Relaxed structures: P4/mmm TiAl(001) on I4/mmm SrO2(001)

8 cells of TiAl(001) on 5 of SrO2(001), with [1-10] along [120]; the film is strained by −0.5% and −0.5% in the plane and +0.7% along its normal. The learned potential PET-MAD placed the film on the substrate, for up to three pairs of terminations. DFT then relaxed up to 6 Å on each side of the interface, with the rest of the substrate held and the rest of the film rigid, and the same atoms of each slab alone.

The interface (24 Al, 60 O, 30 Sr and 24 Ti atoms), relaxed in r2SCAN+rVV10:
138
Lattice="3.5317 7.0633 0 -7.0633 3.5317 0 0 0 44.8" pbc="T T F"
O -3.536 3.525 6.987
O -0.004 3.525 6.987
O -3.536 7.056 6.987
O -0.004 7.056 6.987
O 3.528 7.056 6.987
Sr -1.77 1.759 7.786
Sr -5.301 5.291 7.786
Sr -1.77 5.291 7.786
Sr 1.762 5.291 7.786
Sr -1.77 8.822 7.786
O -3.535 3.525 8.495
O -0.003 3.525 8.495
O -3.535 7.057 8.495
O -0.003 7.057 8.495
O 3.528 7.057 8.495
O -1.775 1.771 10.339
O -5.307 5.303 10.339
O -1.775 5.303 10.339
O 1.756 5.303 10.339
O -1.775 8.835 10.339
Sr -3.536 3.532 11.09
Sr -0.005 3.532 11.09
Sr -3.536 7.064 11.09
Sr -0.005 7.064 11.09
Sr 3.527 7.064 11.09
O -1.766 1.766 11.831
O -5.298 5.298 11.831
O -1.766 5.298 11.831
O 1.766 5.298 11.831
O -1.766 8.829 11.831
O 0 0 13.653
O -3.532 3.532 13.653
O 0 3.532 13.653
O -3.532 7.063 13.653
O 0 7.063 13.653
Sr -1.766 1.766 14.402
Sr -5.298 5.298 14.402
Sr -1.766 5.298 14.402
Sr 1.766 5.298 14.402
Sr -1.766 8.829 14.402
O 0 0 15.151
O -3.532 3.532 15.151
O 0 3.532 15.151
O -3.532 7.063 15.151
O 0 7.063 15.151
O -1.766 1.766 16.973
O -5.298 5.298 16.973
O -1.766 5.298 16.973
O 1.766 5.298 16.973
O -1.766 8.829 16.973
Sr 0 0 17.722
Sr -3.532 3.532 17.722
Sr 0 3.532 17.722
Sr -3.532 7.063 17.722
Sr 0 7.063 17.722
O -1.766 1.766 18.471
O -5.298 5.298 18.471
O -1.766 5.298 18.471
O 1.766 5.298 18.471
O -1.766 8.829 18.471
O 0 0 20.293
O -3.532 3.532 20.293
O 0 3.532 20.293
O -3.532 7.063 20.293
O 0 7.063 20.293
Sr -1.745 8.815 20.843
Sr 1.744 5.299 20.869
Sr -1.756 1.775 21.204
Sr -5.297 5.303 21.168
Sr -1.761 5.276 21.197
O -3.628 3.448 21.77
O 0.093 3.6 21.782
O -0.008 7.071 21.785
O -3.509 7.195 21.779
O -3.533 10.443 21.761
O -1.791 1.74 23.698
O -5.305 5.302 23.689
O -1.717 5.266 23.688
Sr 0.022 0.139 24.1
Sr -3.444 3.553 24.181
Sr -3.529 6.825 24.198
Sr -0.069 3.462 24.307
Sr -0.024 7.046 24.293
O 1.87 5.344 24.655
O -1.762 8.94 24.756
O -1.715 6.832 26.438
O -3.709 4.66 26.533
Ti 2.143 5.281 26.469
O -5.224 6.822 26.627
Ti -1.999 8.818 26.579
O -3.375 10.374 26.603
O -1.243 2.66 26.716
Ti -3.37 6.396 27.431
Ti -1.245 0.84 27.592
Ti -2.882 3.26 27.576
Ti -5.491 4.473 27.569
Ti -0.307 6.463 27.705
Ti 0.254 3.497 27.779
Al -1.453 4.751 29.642
Al 1.427 5.576 29.575
Al -2.225 7.417 29.726
Al 0.419 8.3 29.689
Al -4.856 6.42 29.812
Al -3.067 10.014 29.771
Al -0.374 1.976 29.851
Al -4.077 3.845 29.863
Ti 0.433 3.833 31.719
Ti -0.442 6.475 31.705
Ti -2.25 2.975 31.75
Ti -3.081 5.621 31.844
Ti 2.19 7.352 31.766
Ti -3.99 8.263 31.802
Ti -1.337 9.084 31.843
Ti -5.729 4.694 31.882
Al -0.449 2.061 33.813
Al -3.981 3.827 33.813
Al -1.332 4.71 33.813
Al 1.317 5.593 33.813
Al -4.864 6.476 33.813
Al -2.215 7.359 33.813
Al 0.434 8.242 33.813
Al -3.098 10.008 33.813
Ti -2.215 2.943 35.866
Ti 0.434 3.826 35.866
Ti -5.747 4.709 35.866
Ti -3.098 5.592 35.866
Ti -0.449 6.475 35.866
Ti 2.2 7.358 35.866
Ti -3.981 8.241 35.866
Ti -1.332 9.124 35.866
Al -0.451 2.061 37.798
Al -3.982 3.826 37.798
Al -1.333 4.709 37.798
Al 1.315 5.592 37.798
Al -4.865 6.475 37.798
Al -2.216 7.358 37.798
Al 0.432 8.241 37.798
Al -3.099 10.007 37.798

The strained slab of P4/mmm TiAl(001) alone (24 Al and 24 Ti atoms), relaxed in r2SCAN+rVV10:
48
Lattice="3.5317 7.0633 0 -7.0633 3.5317 0 0 0 23.04" pbc="T T F"
Ti -2.166 2.887 6.495
Ti 0.483 3.77 6.494
Ti -5.697 4.652 6.494
Ti -3.049 5.536 6.495
Ti -0.4 6.419 6.494
Ti 2.249 7.301 6.494
Ti -3.932 8.185 6.494
Ti -1.282 9.068 6.495
Al -0.4 2.004 8.444
Al -3.932 3.77 8.444
Al -1.283 4.653 8.444
Al 1.366 5.536 8.444
Al -4.815 6.419 8.444
Al -2.166 7.302 8.444
Al 0.483 8.184 8.444
Al -3.049 9.95 8.444
Ti -2.165 2.887 10.502
Ti 0.483 3.77 10.502
Ti -5.697 4.653 10.502
Ti -3.049 5.536 10.502
Ti -0.4 6.419 10.502
Ti 2.249 7.302 10.502
Ti -3.931 8.185 10.502
Ti -1.283 9.068 10.502
Al -0.399 2.005 12.521
Al -3.931 3.77 12.521
Al -1.282 4.653 12.521
Al 1.366 5.536 12.521
Al -4.814 6.419 12.521
Al -2.165 7.302 12.521
Al 0.484 8.185 12.521
Al -3.048 9.951 12.521
Ti -2.166 2.887 14.574
Ti 0.483 3.77 14.574
Ti -5.697 4.653 14.574
Ti -3.048 5.535 14.574
Ti -0.4 6.418 14.574
Ti 2.249 7.301 14.574
Ti -3.931 8.184 14.574
Ti -1.283 9.067 14.574
Al -0.401 2.004 16.506
Al -3.933 3.77 16.506
Al -1.284 4.652 16.506
Al 1.365 5.535 16.506
Al -4.816 6.418 16.506
Al -2.167 7.301 16.506
Al 0.482 8.184 16.506
Al -3.05 9.95 16.506
